Relaxed surfaces of La2Rh4Sb3 (Cmce)

Miller indices refer to the conventional cell with roughly a = 6.2 Å, b = 16.3 Å, c = 7.4 Å. A slab's termination, or an adsorbate's site, needn't be the most stable one. Unless it was free, the lattice is the bulk crystal's, which may come from another functional.

A (111) slab (8 La, 16 Rh and 12 Sb atoms), relaxed in r2SCAN with the first 14 atoms held:
36
Lattice="8.6628 0 0 -2.2417 9.3905 0 0 0 24.5467" pbc="T T F"
Rh 3.72 1.8 10.71
Rh 2.599 6.325 10.844
Sb 3.043 8.997 11.081
Sb 4.499 4.382 11.183
La 5.992 7.672 11.448
Rh 6.995 4.978 11.938
La 7.113 2.073 12.161
La 1.55 3.717 12.386
Rh 1.668 0.812 12.609
La 0.429 7.508 13.099
Sb 4.163 1.407 13.364
Sb 3.378 6.183 13.466
Rh 3.822 8.855 13.703
Rh 4.943 3.99 13.836
La 1.6 9.319 8.048
Rh 1.793 6.93 8.333
Sb 4.428 7.258 8.429
La 2.479 4.171 8.711
Sb 5.625 2.618 8.773
Rh 5.932 5.251 9.258
Rh 7.053 0.43 9.363
Rh -0.632 3.235 9.831
Sb -0.175 5.872 9.905
Sb 1.058 1.174 9.99
Rh 0.523 8.45 10.478
Rh 5.898 6.731 14.069
Sb -1.058 4.615 14.557
Sb -2.067 9.308 14.641
Rh 0.632 2.555 14.716
Rh 1.61 5.36 15.183
Rh 2.731 0.538 15.289
La 6.184 1.619 15.835
Sb 3.038 3.172 15.773
Sb 1.993 7.922 16.118
Rh 4.628 8.25 16.214
La 4.821 5.861 16.499

A (111) slab with N added as an adsorbate (8 La, 1 N, 16 Rh and 12 Sb atoms), relaxed in r2SCAN with the first 18 atoms held:
37
Lattice="8.6628 0 0 -2.2417 9.3905 0 0 0 24.5467" pbc="T T F"
La 1.6 9.319 6.798
Rh 1.793 6.93 7.083
Sb 4.428 7.258 7.179
Sb 5.625 2.618 7.523
La 2.479 4.171 7.461
Rh 5.932 5.251 8.008
Rh 7.053 0.43 8.113
Rh -0.632 3.235 8.581
Sb 1.058 1.174 8.74
Sb -0.175 5.872 8.655
Rh 0.523 8.45 9.228
Rh 3.72 1.8 9.46
Rh 2.599 6.325 9.594
Sb 3.043 8.997 9.831
Sb 4.499 4.382 9.933
La 5.992 7.672 10.198
Rh 6.995 4.978 10.688
La 7.113 2.073 10.911
La 1.538 3.773 11.139
Rh 1.619 0.804 11.309
La 0.483 7.548 11.939
Sb 4.062 1.573 12.086
Sb 3.44 6.295 12.26
Rh 3.472 8.951 12.375
Rh 4.812 4.054 12.665
Rh 6.026 6.747 12.727
Sb -0.94 4.685 13.287
Rh 0.597 2.544 13.435
Sb -2.016 9.3 13.411
Rh 1.61 5.356 13.923
Rh 2.735 0.54 14.017
N 6.112 4.036 14.53
La 6.213 1.776 14.639
Sb 2.896 3.149 14.589
Rh 4.606 8.164 14.712
Sb 1.966 7.941 14.895
La 4.841 5.807 15.362

A (111) slab with N added as an adsorbate (8 La, 1 N, 16 Rh and 12 Sb atoms), relaxed in r2SCAN with the first 18 atoms held:
37
Lattice="8.6628 0 0 -2.2417 9.3905 0 0 0 24.5467" pbc="T T F"
La 1.6 9.319 6.798
Rh 1.793 6.93 7.083
Sb 4.428 7.258 7.179
Sb 5.625 2.618 7.523
La 2.479 4.171 7.461
Rh 5.932 5.251 8.008
Rh 7.053 0.43 8.113
Rh -0.632 3.235 8.581
Sb 1.058 1.174 8.74
Sb -0.175 5.872 8.655
Rh 0.523 8.45 9.228
Rh 3.72 1.8 9.46
Rh 2.599 6.325 9.594
Sb 3.043 8.997 9.831
Sb 4.499 4.382 9.933
La 5.992 7.672 10.198
Rh 6.995 4.978 10.688
La 7.113 2.073 10.911
La 1.528 3.742 11.172
Rh 1.62 0.765 11.306
La 0.474 7.49 11.948
Sb 4.066 1.468 12.131
Sb 3.453 6.289 12.276
Rh 3.63 8.926 12.336
Rh 4.739 4 12.553
Rh 6.005 6.688 12.788
Sb -0.973 4.65 13.308
Sb -2.104 9.259 13.351
Rh 0.524 2.475 13.475
Rh 1.739 5.208 13.892
Rh 2.672 0.464 14.033
Sb 2.974 3.022 14.67
Rh 4.542 8.055 14.722
La 6.062 1.711 14.838
Sb 1.954 7.884 14.938
La 4.897 5.653 15.399
N 4.811 3.392 15.69

A (111) slab with N added as an adsorbate (8 La, 1 N, 16 Rh and 12 Sb atoms), relaxed in r2SCAN with the first 18 atoms held:
37
Lattice="8.6628 0 0 -2.2417 9.3905 0 0 0 24.5467" pbc="T T F"
La 1.6 9.319 6.798
Rh 1.793 6.93 7.083
Sb 4.428 7.258 7.179
Sb 5.625 2.618 7.523
La 2.479 4.171 7.461
Rh 5.932 5.251 8.008
Rh 7.053 0.43 8.113
Rh -0.632 3.235 8.581
Sb 1.058 1.174 8.74
Sb -0.175 5.872 8.655
Rh 0.523 8.45 9.228
Rh 3.72 1.8 9.46
Rh 2.599 6.325 9.594
Sb 3.043 8.997 9.831
Sb 4.499 4.382 9.933
La 5.992 7.672 10.198
Rh 6.995 4.978 10.688
La 7.113 2.073 10.911
La 1.511 3.807 11.147
Rh 1.671 0.806 11.277
La 0.519 7.528 12.058
Sb 4.084 1.418 12.174
Rh 3.756 8.758 12.298
Rh 4.832 3.963 12.635
Sb 3.356 6.132 12.812
Rh 5.921 6.719 12.762
Sb 6.423 9.374 13.11
Sb 7.431 4.507 13.297
Rh 0.578 2.581 13.398
Rh 2.484 0.457 14.066
Rh 1.154 5.406 14.114
Sb 2.901 3.264 14.426
Rh 2.761 7.809 14.714
La 6.046 1.303 14.819
La 5.682 7.081 15.414
Sb 0.381 7.593 15.476
N 4.256 8.728 15.651

A (111) slab (8 La, 16 Rh and 12 Sb atoms), relaxed in r2SCAN with the first 18 atoms held:
36
Lattice="8.6628 0 0 -2.2417 9.3905 0 0 0 24.5467" pbc="T T F"
La 1.6 9.319 6.798
Rh 1.793 6.93 7.083
Sb 4.428 7.258 7.179
Sb 5.625 2.618 7.523
La 2.479 4.171 7.461
Rh 5.932 5.251 8.008
Rh 7.053 0.43 8.113
Rh -0.632 3.235 8.581
Sb 1.058 1.174 8.74
Sb -0.175 5.872 8.655
Rh 0.523 8.45 9.228
Rh 3.72 1.8 9.46
Rh 2.599 6.325 9.594
Sb 3.043 8.997 9.831
Sb 4.499 4.382 9.933
La 5.992 7.672 10.198
Rh 6.995 4.978 10.688
La 7.113 2.073 10.911
La 1.481 3.757 11.158
Rh 1.62 0.779 11.307
La 0.462 7.477 11.961
Sb 4.058 1.538 12.064
Sb 3.42 6.22 12.231
Rh 3.503 8.908 12.386
Rh 4.908 3.994 12.633
Rh 5.94 6.748 12.802
Sb -1.072 4.606 13.326
Sb -1.98 9.288 13.437
Rh 0.621 2.54 13.46
Rh 1.61 5.358 13.917
Rh 2.762 0.557 14.019
La 6.153 1.603 14.536
Sb 3.028 3.181 14.571
Rh 4.63 8.272 14.83
Sb 1.999 7.933 14.879
La 4.849 5.885 15.245

A (111) slab with O added as an adsorbate (8 La, 1 O, 16 Rh and 12 Sb atoms), relaxed in r2SCAN with the first 18 atoms held:
37
Lattice="8.6628 0 0 -2.2417 9.3905 0 0 0 24.5467" pbc="T T F"
La 1.6 9.319 6.798
Rh 1.793 6.93 7.083
Sb 4.428 7.258 7.179
Sb 5.625 2.618 7.523
La 2.479 4.171 7.461
Rh 5.932 5.251 8.008
Rh 7.053 0.43 8.113
Rh -0.632 3.235 8.581
Sb 1.058 1.174 8.74
Sb -0.175 5.872 8.655
Rh 0.523 8.45 9.228
Rh 3.72 1.8 9.46
Rh 2.599 6.325 9.594
Sb 3.043 8.997 9.831
Sb 4.499 4.382 9.933
La 5.992 7.672 10.198
Rh 6.995 4.978 10.688
La 7.113 2.073 10.911
La 1.459 3.762 11.086
Rh 1.676 0.779 11.281
La 0.491 7.544 12.09
Sb 4.095 1.408 12.162
Rh 3.816 8.691 12.289
Sb 3.335 6.054 12.42
Rh 4.861 3.929 12.585
Rh 5.824 6.696 12.927
Sb 8.646 0.027 13.114
Sb 7.454 4.574 13.298
Rh 0.599 2.654 13.358
Rh 1.288 5.489 14.027
Rh 2.466 0.574 14.068
Sb 2.938 3.296 14.372
Rh 3.406 7.291 14.677
La 5.787 0.719 14.884
Sb 0.979 7.8 15.432
La 6.386 7.228 15.496
O 4.685 8.527 15.938

A (111) slab with O added as an adsorbate (8 La, 1 O, 16 Rh and 12 Sb atoms), relaxed in r2SCAN with the first 18 atoms held:
37
Lattice="8.6628 0 0 -2.2417 9.3905 0 0 0 24.5467" pbc="T T F"
La 1.6 9.319 6.798
Rh 1.793 6.93 7.083
Sb 4.428 7.258 7.179
Sb 5.625 2.618 7.523
La 2.479 4.171 7.461
Rh 5.932 5.251 8.008
Rh 7.053 0.43 8.113
Rh -0.632 3.235 8.581
Sb 1.058 1.174 8.74
Sb -0.175 5.872 8.655
Rh 0.523 8.45 9.228
Rh 3.72 1.8 9.46
Rh 2.599 6.325 9.594
Sb 3.043 8.997 9.831
Sb 4.499 4.382 9.933
La 5.992 7.672 10.198
Rh 6.995 4.978 10.688
La 7.113 2.073 10.911
La 1.511 3.747 11.108
Rh 1.641 0.77 11.319
La 0.445 7.51 11.983
Sb 4.122 1.444 12.145
Sb 3.415 6.223 12.309
Rh 3.686 8.867 12.334
Rh 4.849 3.973 12.61
Rh 5.951 6.726 12.803
Sb -1.06 4.625 13.227
Sb -2.19 9.329 13.337
Rh 0.556 2.545 13.428
Rh 1.505 5.409 13.922
Rh 2.648 0.529 14.032
Sb 2.88 3.192 14.439
Rh 4.561 8.016 14.793
La 6.117 1.935 14.944
Sb 1.968 7.952 14.922
La 5.022 5.57 15.452
O 5.866 3.655 16.134

A (111) slab (8 La, 16 Rh and 12 Sb atoms), relaxed in r2SCAN with the first 18 atoms held:
36
Lattice="8.6628 0 0 -2.2417 9.3905 0 0 0 24.5467" pbc="T T F"
La 1.6 9.319 6.798
Rh 1.793 6.93 7.083
Sb 4.428 7.258 7.179
Sb 5.625 2.618 7.523
La 2.479 4.171 7.461
Rh 5.932 5.251 8.008
Rh 7.053 0.43 8.113
Rh -0.632 3.235 8.581
Sb 1.058 1.174 8.74
Sb -0.175 5.872 8.655
Rh 0.523 8.45 9.228
Rh 3.72 1.8 9.46
Rh 2.599 6.325 9.594
Sb 3.043 8.997 9.831
Sb 4.499 4.382 9.933
La 5.992 7.672 10.198
Rh 6.995 4.978 10.688
La 7.113 2.073 10.911
La 1.463 3.767 11.087
Rh 1.657 0.756 11.286
Sb 4.074 1.435 12.116
La 0.506 7.531 12.071
Rh 3.861 8.682 12.26
Sb 3.331 6.05 12.492
Rh 4.853 3.923 12.599
Rh 5.86 6.676 12.946
Sb 8.655 0.003 13.189
Sb 7.47 4.482 13.301
Rh 0.626 2.59 13.359
Rh 1.259 5.433 14.044
Rh 2.534 0.531 14.059
Sb 2.934 3.276 14.375
La 5.729 0.729 14.728
Rh 3.67 7.518 14.705
La 6.561 6.992 15.35
Sb 1.138 7.758 15.443
